Relaxed crystal structures

Pr5Th3N8 (R-3m), relaxed in r2SCAN:
{"group": "R-3m", "cell": {"a": 7.354, "c": 17.989}, "sites": [["Pr", "3a", 0, 0, 0], ["Pr", "3b", 0, 0, 0.5], ["Pr", "9d", 0.5, 0, 0.5], ["Th", "9e", 0.5, 0, 0], ["N", "6c", 0, 0, 0.256], ["N", "18h", 0.162, 0.838, 0.588]]}

ThVN3 (Pnma), no spin, relaxed in r2SCAN:
{"group": "Pbnm", "cell": {"a": 5.469, "b": 5.476, "c": 7.716}, "sites": [["Th", "4c", 0.9976, 0.0331, 0.25], ["V", "4b", 0.5, 0, 0], ["N", "4c", 0.0623, 0.4907, 0.25], ["N", "8d", 0.7149, 0.2888, 0.0326]]}

CuTh2N3 (Immm), relaxed in r2SCAN:
{"group": "Immm", "cell": {"a": 3.73, "b": 3.45, "c": 13.733}, "sites": [["Th", "4i", 0, 0, 0.355], ["Cu", "2a", 0, 0, 0], ["N", "2b", 0.5, 0, 0], ["N", "4i", 0, 0, 0.182]]}

CuNi15Th16N32 (I4/m), relaxed in r2SCAN:
{"group": "I4/m", "cell": {"a": 10.917, "c": 13.772}, "sites": [["Cu", "2a", 0, 0, 0], ["Ni", "2b", 0, 0, 0.5], ["Ni", "4c", 0, 0.5, 0], ["Ni", "8h", 0.2506, 0.2499, 0], ["Ni", "4e", 0, 0, 0.2482], ["Ni", "4d", 0, 0.5, 0.25], ["Ni", "8f", 0.25, 0.25, 0.25], ["Th", "16i", 0.2513, -0.0002, 0.1255], ["Th", "16i", 0.2506, 0.4997, 0.1248], ["N", "8h", 0.1389, 0.1153, 0], ["N", "8h", 0.6353, 0.6134, 0], ["N", "8h", 0.636, 0.114, 0], ["N", "8h", 0.1369, 0.6126, 0], ["N", "16i", 0.114, 0.1359, 0.2495], ["N", "16i", 0.6143, 0.1357, 0.2493]]}

LiNi15Th16N32 (I4/m), relaxed in r2SCAN:
{"group": "I4/m", "cell": {"a": 10.925, "c": 13.713}, "sites": [["Li", "2a", 0, 0, 0], ["Ni", "2b", 0, 0, 0.5], ["Ni", "4c", 0, 0.5, 0], ["Ni", "8h", 0.2518, 0.2501, 0], ["Ni", "4e", 0, 0, 0.2475], ["Ni", "4d", 0, 0.5, 0.25], ["Ni", "8f", 0.25, 0.25, 0.25], ["Th", "16i", 0.2501, 0.0002, 0.1231], ["Th", "16i", 0.2507, 0.4995, 0.1243], ["N", "8h", 0.1353, 0.1256, 0], ["N", "8h", 0.6311, 0.6157, 0], ["N", "8h", 0.632, 0.118, 0], ["N", "8h", 0.1335, 0.6158, 0], ["N", "16i", 0.1124, 0.1372, 0.2491], ["N", "16i", 0.6129, 0.1372, 0.2499]]}

CuNi14CoTh16N32 (I4/m), relaxed in r2SCAN:
{"group": "I4/m", "cell": {"a": 10.929, "c": 13.734}, "sites": [["Cu", "2a", 0, 0, 0], ["Co", "2b", 0, 0, 0.5], ["Ni", "4c", 0, 0.5, 0], ["Ni", "8h", 0.2521, 0.251, 0], ["Ni", "4e", 0, 0, 0.2486], ["Ni", "4d", 0, 0.5, 0.25], ["Ni", "8f", 0.25, 0.25, 0.25], ["Th", "16i", 0.2509, -0.0002, 0.1249], ["Th", "16i", 0.2488, 0.4998, 0.1256], ["N", "8h", 0.1379, 0.1197, 0], ["N", "8h", 0.6319, 0.613, 0], ["N", "8h", 0.6347, 0.115, 0], ["N", "8h", 0.136, 0.6132, 0], ["N", "16i", 0.1142, 0.1358, 0.2501], ["N", "16i", 0.615, 0.1349, 0.2502]]}

CuNi14CoTh16N32 (Cm), relaxed in r2SCAN:
{"group": "Im", "cell": {"a": 10.928, "b": 13.75, "c": 10.927, "beta": 89.96}, "sites": [["Cu", "2a", 0.0009, 0, 0.0008], ["Co", "2a", 0.2512, 0, 0.251], ["Ni", "2a", 0.4987, 0, 0.4989], ["Ni", "2a", 0.7484, 0, 0.75], ["Ni", "2a", 0.0009, 0, 0.4988], ["Ni", "2a", 0.4993, 0, 0.0012], ["Ni", "2a", 0.2495, 0, 0.749], ["Ni", "2a", 0.7506, 0, 0.2509], ["Ni", "4b", 0.0001, 0.2478, 0], ["Ni", "4b", 0.0001, 0.25, 0.5], ["Ni", "4b", 0.2501, 0.2491, 0.25], ["Ni", "4b", 0.2501, 0.25, 0.75], ["Th", "4b", 0.2515, 0.1257, -0.002], ["Th", "4b", 0.7491, 0.1249, -0.0002], ["Th", "4b", -0.0016, 0.1259, 0.251], ["Th", "4b", -0.0005, 0.1248, 0.749], ["Th", "4b", 0.2506, 0.1256, 0.5018], ["Th", "4b", 0.7494, 0.1246, 0.5006], ["Th", "4b", 0.5026, 0.1256, 0.2508], ["Th", "4b", 0.4998, 0.1245, 0.7492], ["N", "2a", 0.1407, 0, 0.1201], ["N", "2a", 0.8828, 0, 0.1372], ["N", "2a", 0.8627, 0, 0.8811], ["N", "2a", 0.118, 0, 0.8629], ["N", "2a", 0.6327, 0, 0.6132], ["N", "2a", 0.3857, 0, 0.6343], ["N", "2a", 0.3651, 0, 0.3841], ["N", "2a", 0.614, 0, 0.3653], ["N", "2a", 0.6354, 0, 0.1147], ["N", "2a", 0.3853, 0, 0.1374], ["N", "2a", 0.3649, 0, 0.8853], ["N", "2a", 0.6129, 0, 0.8649], ["N", "2a", 0.136, 0, 0.6133], ["N", "2a", 0.8852, 0, 0.6337], ["N", "2a", 0.8643, 0, 0.3863], ["N", "2a", 0.1171, 0, 0.3644], ["N", "4b", 0.1137, 0.2489, 0.1362], ["N", "4b", 0.8645, 0.2487, 0.1143], ["N", "4b", 0.8864, 0.2502, 0.8639], ["N", "4b", 0.1359, 0.2502, 0.8859], ["N", "4b", 0.6147, 0.2503, 0.1355], ["N", "4b", 0.3641, 0.2502, 0.1139], ["N", "4b", 0.3857, 0.2488, 0.8644], ["N", "4b", 0.6361, 0.2512, 0.8861]]}

CuNi14CoTh16N32 (I4), relaxed in r2SCAN:
{"group": "I4", "cell": {"a": 10.926, "c": 13.749}, "sites": [["Cu", "2a", 0, 0, 0.0007], ["Co", "2a", 0, 0, 0.2489], ["Ni", "2a", 0, 0, 0.4991], ["Ni", "2a", 0, 0, 0.7519], ["Ni", "4b", 0, 0.5, 0], ["Ni", "4b", 0, 0.5, 0.2501], ["Ni", "8c", 0.251, 0.2498, 0], ["Ni", "8c", 0.2487, 0.249, 0.2501], ["Th", "8c", 0.253, 0, 0.1244], ["Th", "8c", 0.251, -0.0002, 0.8747], ["Th", "8c", 0.2508, 0.4996, 0.1249], ["Th", "8c", 0.2488, 0.4995, 0.876], ["N", "8c", 0.1381, 0.1172, 0.0005], ["N", "8c", 0.6347, 0.6137, -0.0005], ["N", "8c", 0.6349, 0.115, -0.0006], ["N", "8c", 0.1358, 0.6135, 0.0007], ["N", "8c", 0.113, 0.1338, 0.2494], ["N", "8c", 0.1151, 0.1361, 0.7506], ["N", "8c", 0.6144, 0.1354, 0.2494], ["N", "8c", 0.6143, 0.1358, 0.7506]]}
